Relaxed structures: SnSe2 on PtSe2

In the stack, the two sheets are strained by up to about 3% to share a cell.

The stack (Pt13Se50Sn12), relaxed in r2SCAN+rVV10:
75
Lattice="13.2659 0 0 -6.633 11.4886 0 0 0 23.2584" pbc="T T F"
Se 7.65 0.295 6.994
Se 4.082 1.181 6.993
Se 0.51 2.065 6.994
Se 10.205 2.944 6.994
Se 6.634 3.83 6.993
Se 3.063 4.716 6.995
Se -0.51 5.597 6.996
Se 9.187 6.478 6.994
Se 5.614 7.364 6.994
Se 2.039 8.247 6.996
Se -1.53 9.132 6.995
Se -5.1 10.016 6.993
Se 4.589 10.898 6.993
Pt -0.001 0.001 8.321
Pt 9.691 0.882 8.327
Pt 6.122 1.769 8.329
Pt 2.551 2.655 8.326
Pt -1.022 3.536 8.329
Pt 8.676 4.417 8.329
Pt 5.104 5.303 8.329
Pt 1.53 6.186 8.331
Pt -2.039 7.07 8.329
Pt 7.657 7.952 8.323
Pt 4.081 8.835 8.326
Pt 0.51 9.721 8.33
Pt -3.059 10.607 8.325
Se 2.037 0.595 9.648
Se 6.127 9.422 9.645
Se 11.728 1.469 9.653
Se 8.162 2.355 9.664
Se 4.592 3.242 9.663
Se 1.017 4.124 9.662
Se -2.553 5.008 9.663
Se 7.15 5.89 9.659
Se 3.575 6.771 9.661
Se 0.001 7.661 9.665
Se -3.568 8.548 9.653
Se 2.551 10.307 9.66
Se -1.02 11.2 9.661
Se 2.527 0.162 13.108
Se 9.157 0.177 13.098
Se -0.788 2.091 13.104
Se 5.839 2.081 13.096
Se 2.524 3.997 13.098
Se 9.152 4.002 13.095
Se -0.795 5.914 13.096
Se 5.829 5.914 13.099
Se -4.119 7.824 13.105
Se 2.518 7.833 13.098
Se -0.794 9.738 13.098
Se 5.834 9.749 13.11
Sn 0.309 0.17 14.685
Sn 6.942 0.172 14.679
Sn 3.628 2.087 14.681
Sn 10.257 2.084 14.68
Sn 0.31 3.999 14.678
Sn 6.944 3.998 14.679
Sn -3.007 5.912 14.679
Sn 3.628 5.914 14.678
Sn 0.31 7.83 14.676
Sn 6.944 7.827 14.684
Sn -3.006 9.745 14.682
Sn 3.625 9.743 14.681
Se 4.733 0.17 16.258
Se 11.364 0.172 16.258
Se 1.417 2.084 16.257
Se 8.048 2.086 16.257
Se -1.903 3.999 16.255
Se 4.734 3.998 16.256
Se 1.416 5.914 16.254
Se 8.046 5.912 16.258
Se -1.902 7.829 16.255
Se 4.732 7.829 16.257
Se -5.218 9.743 16.258
Se 1.415 9.747 16.255
